Relaxed structures: Cmcm LaRh(010) on I4/mmm ZrAl3(001)

5 cells of LaRh(010) on 5 of ZrAl3(001), with [102] along [2-10]; the film is strained by +0.7% and −2.5% in the plane and +1.7% along its normal. The learned potential PET-MAD placed the film on the substrate, for up to three pairs of terminations. DFT then relaxed up to 6 Å on each side of the interface, with the rest of the substrate held and the rest of the film rigid, and the same atoms of each slab alone.

The interface (60 Al, 20 La, 20 Rh and 20 Zr atoms), relaxed in r2SCAN+rVV10:
120
Lattice="3.994 7.988 0 -7.988 3.994 0 0 0 40.32" pbc="T T F"
Al -2 1.998 7.047
Al -5.994 5.992 7.047
Al -2 5.992 7.047
Al 1.994 5.992 7.047
Al -2 9.986 7.047
Zr -3.996 3.992 7.219
Zr -0.002 3.992 7.219
Zr -3.996 7.986 7.219
Zr -0.002 7.986 7.219
Zr 3.993 7.986 7.219
Al -3.994 1.996 9.174
Al 0 1.996 9.174
Al -5.99 3.995 9.174
Al -1.996 3.995 9.174
Al -3.994 5.99 9.174
Al 0 5.99 9.174
Al -5.99 7.989 9.174
Al -1.996 7.989 9.174
Al 1.998 7.989 9.174
Al -3.994 9.984 9.174
Zr -7.984 3.992 11.191
Zr -3.99 3.992 11.191
Zr 0.004 3.992 11.191
Zr -3.99 7.986 11.191
Zr 0.004 7.986 11.191
Al -1.994 1.995 11.359
Al -5.988 5.989 11.359
Al -1.994 5.989 11.359
Al 2 5.989 11.359
Al -1.994 9.983 11.359
Al -3.994 1.997 13.449
Al 0 1.997 13.449
Al -5.991 3.994 13.449
Al -1.997 3.994 13.449
Al 1.997 3.994 13.449
Al -3.994 5.991 13.449
Al 0 5.991 13.449
Al -1.997 7.988 13.449
Al 1.997 7.988 13.449
Al -3.994 9.985 13.449
Al 0 0 15.591
Al -3.994 3.994 15.591
Al 0 3.994 15.591
Al -3.994 7.988 15.591
Al 0 7.988 15.591
Zr -1.997 1.997 15.703
Zr -5.991 5.991 15.703
Zr -1.997 5.991 15.703
Zr 1.997 5.991 15.703
Zr -1.997 9.985 15.703
Al -0.009 1.976 17.692
Al -5.972 3.949 17.748
Al -2.019 3.995 17.719
Al -3.977 5.988 17.716
Al -0.018 6.016 17.712
Al -5.972 7.997 17.68
Al 1.985 7.988 17.718
Al -1.986 8.007 17.786
Al -3.956 9.982 17.752
Al -0.022 9.971 17.783
Al -0.011 4.005 19.704
Zr -5.973 5.982 19.652
Zr 2.008 6.001 19.701
Zr -2.002 1.96 19.759
Zr -2.03 6.005 19.805
Al -3.993 7.997 19.925
Al -3.973 11.957 19.905
Al -3.99 3.979 19.992
Al 0.003 7.972 20.035
Zr -1.967 9.963 20.028
Al 0.083 2.108 21.715
Al 1.921 4.003 21.716
Al -1.861 3.954 21.801
Al 0.018 5.926 21.864
Al -6.06 4.168 22.028
Al -4.179 6.025 22.023
Al 2.101 7.85 22.023
Al -4.082 9.914 22.078
Al -3.663 1.923 22.351
Al -2.088 7.815 22.369
Rh 0.084 4.009 23.442
Rh -5.49 5.126 24.353
Rh 3.143 6.809 24.403
La -1.997 10.344 24.612
La -0.516 1.53 24.651
La -2.698 4.789 24.665
La 0.405 7.172 24.744
La -5.12 7.929 24.652
Rh -3.256 2.054 24.978
Rh -2.317 7.532 24.994
Rh -7.19 4.015 26.955
Rh 1.776 5.662 27.048
Rh -4.001 6.346 27.092
Rh -1.573 3.192 27.166
Rh -0.78 8.779 27.181
La 1.234 2.801 27.696
La -4.413 3.615 27.704
La -3.554 9.184 27.739
La -1.157 5.955 27.804
La 2.034 8.386 27.769
La -1.569 3.19 30.291
La -7.16 3.989 30.291
La 1.626 5.587 30.291
La -3.965 6.385 30.291
La -0.77 8.782 30.291
Rh 1.231 2.793 30.834
Rh -4.36 3.592 30.834
Rh -1.165 5.989 30.834
Rh 2.03 8.385 30.834
Rh -3.562 9.184 30.834
Rh -0.357 1.581 32.878
Rh -2.754 4.776 32.878
Rh 0.442 7.172 32.878
Rh -5.15 7.971 32.878
Rh -1.955 10.367 32.878
La -3.158 1.982 33.464
La 0.037 4.379 33.464
La -5.554 5.178 33.464
La 3.232 6.775 33.464
La -2.359 7.574 33.464

The strained slab of Cmcm LaRh(010) alone (20 La and 20 Rh atoms), relaxed in r2SCAN+rVV10:
40
Lattice="3.994 7.988 0 -7.988 3.994 0 0 0 22.4" pbc="T T F"
La -0.344 1.557 6.645
La -2.74 4.753 6.645
La 0.458 7.147 6.645
La -5.135 7.947 6.645
La -1.939 10.343 6.645
Rh -3.136 1.957 7.301
Rh 0.055 4.356 7.3
Rh -5.535 5.151 7.3
Rh 3.248 6.75 7.301
Rh -2.343 7.552 7.3
Rh -1.546 3.163 9.28
Rh -7.139 3.96 9.278
Rh 1.648 5.558 9.28
Rh -3.944 6.357 9.279
Rh -0.748 8.754 9.278
La 1.249 2.762 9.889
La -4.342 3.561 9.889
La -1.147 5.958 9.89
La 2.048 8.354 9.889
La -3.544 9.153 9.889
La -1.548 3.161 12.463
La -7.139 3.96 12.463
La 1.648 5.557 12.463
La -3.944 6.356 12.463
La -0.749 8.752 12.463
Rh 1.252 2.764 13.007
Rh -4.339 3.563 13.007
Rh -1.144 5.959 13.007
Rh 2.051 8.355 13.007
Rh -3.54 9.154 13.007
Rh -0.336 1.551 15.05
Rh -2.732 4.746 15.05
Rh 0.463 7.143 15.05
Rh -5.129 7.941 15.05
Rh -1.934 10.338 15.05
La -3.137 1.953 15.637
La 0.058 4.349 15.637
La -5.533 5.148 15.637
La 3.254 6.746 15.637
La -2.338 7.545 15.637

The interface (60 Al, 20 La, 20 Rh and 20 Zr atoms), relaxed in r2SCAN+rVV10:
120
Lattice="3.994 7.988 0 -7.988 3.994 0 0 0 40.32" pbc="T T F"
Al -0.006 1.996 7.087
Al -5.994 3.993 7.088
Al -2 3.993 7.088
Al 1.994 3.993 7.088
Al -4 5.99 7.087
Al -0.006 5.99 7.087
Al -2 7.987 7.088
Al 1.994 7.987 7.088
Al -4 9.984 7.087
Al -0.006 9.984 7.087
Al -3.999 3.994 9.192
Al -0.005 3.994 9.192
Al -3.999 7.988 9.192
Al -0.005 7.988 9.192
Al 3.989 7.988 9.192
Zr -2.001 1.996 9.287
Zr -5.995 5.99 9.287
Zr -2.001 5.99 9.287
Zr 1.993 5.99 9.287
Zr -2.001 9.984 9.287
Al -0.003 1.997 11.322
Al -5.995 3.994 11.321
Al -2.001 3.994 11.321
Al 1.994 3.994 11.321
Al -3.998 5.99 11.322
Al -0.003 5.991 11.322
Al -2.001 7.988 11.321
Al 1.994 7.988 11.321
Al -3.998 9.985 11.322
Al -0.004 9.985 11.322
Zr -1.997 1.997 13.34
Zr -5.991 5.991 13.34
Zr -1.997 5.991 13.34
Zr 1.997 5.991 13.34
Zr -1.997 9.985 13.34
Al 0 0 13.452
Al -3.994 3.994 13.452
Al 0 3.994 13.452
Al -3.994 7.988 13.452
Al 0 7.988 13.452
Al -3.994 1.997 15.593
Al 0 1.997 15.593
Al -5.991 3.994 15.593
Al -1.997 3.994 15.593
Al 1.997 3.994 15.593
Al -3.994 5.991 15.593
Al 0 5.991 15.593
Al -1.997 7.988 15.593
Al 1.997 7.988 15.593
Al -3.994 9.985 15.593
Al -2.005 2.001 17.717
Al -5.983 5.988 17.717
Al -2.001 5.982 17.72
Al 1.997 5.992 17.72
Al -1.993 9.995 17.72
Zr -7.975 4.011 17.855
Zr -3.994 3.995 17.87
Zr -0.013 3.978 17.855
Zr -3.98 7.974 17.856
Zr -0.014 8.003 17.856
Al -0.053 5.991 19.836
Al -5.993 7.931 19.843
Al 1.999 8.046 19.843
Al -3.941 9.987 19.836
Al -3.992 2.011 19.937
Al 0 1.998 19.934
Al -5.979 3.997 19.941
Al -2.009 3.993 19.941
Al -3.995 5.978 19.937
Al -1.997 7.989 19.919
Al 1.997 5.992 21.539
Zr 0.072 4.045 21.914
Zr 0.041 7.917 21.906
Zr 3.922 7.938 21.913
Zr -4.034 8.062 21.905
Zr -3.994 3.996 22.024
Al -2.007 5.994 22.033
Al -1.987 9.984 22.031
Al -1.993 1.998 22.087
Al -5.995 5.993 22.086
Rh -0.788 6.45 24.262
Rh -3.209 9.539 24.259
Rh -1.551 0.796 24.368
Rh 1.55 3.21 24.363
La 1.996 5.998 24.571
La -1.283 3.675 24.766
La -6.709 4.327 24.765
La -3.633 6.68 24.764
La -0.364 9.31 24.764
Rh -3.996 4.001 25.263
Rh -0.003 2.011 27.027
Rh 0.807 7.587 27.001
Rh -4.804 8.419 27.001
Rh -2.374 5.246 27.285
Rh -1.626 10.761 27.288
La 0.418 4.84 27.721
La 3.57 7.172 27.722
La -2.744 2.359 27.82
La -5.251 5.66 27.818
La -2 8.004 27.759
La -0.003 2.012 30.329
La -5.594 2.81 30.329
La -2.399 5.207 30.329
La 0.796 7.603 30.329
La -4.795 8.402 30.329
Rh -2.794 2.413 30.872
Rh 0.401 4.81 30.872
Rh -5.191 5.609 30.872
Rh 3.596 7.206 30.872
Rh -1.996 8.005 30.872
Rh -1.188 3.597 32.916
Rh -6.779 4.396 32.916
Rh 2.008 5.993 32.916
Rh -3.584 6.792 32.916
Rh -0.389 9.189 32.916
La -1.592 0.804 33.503
La -3.988 3.999 33.503
La -0.793 6.395 33.503
La -6.385 7.194 33.503
La -3.19 9.591 33.503
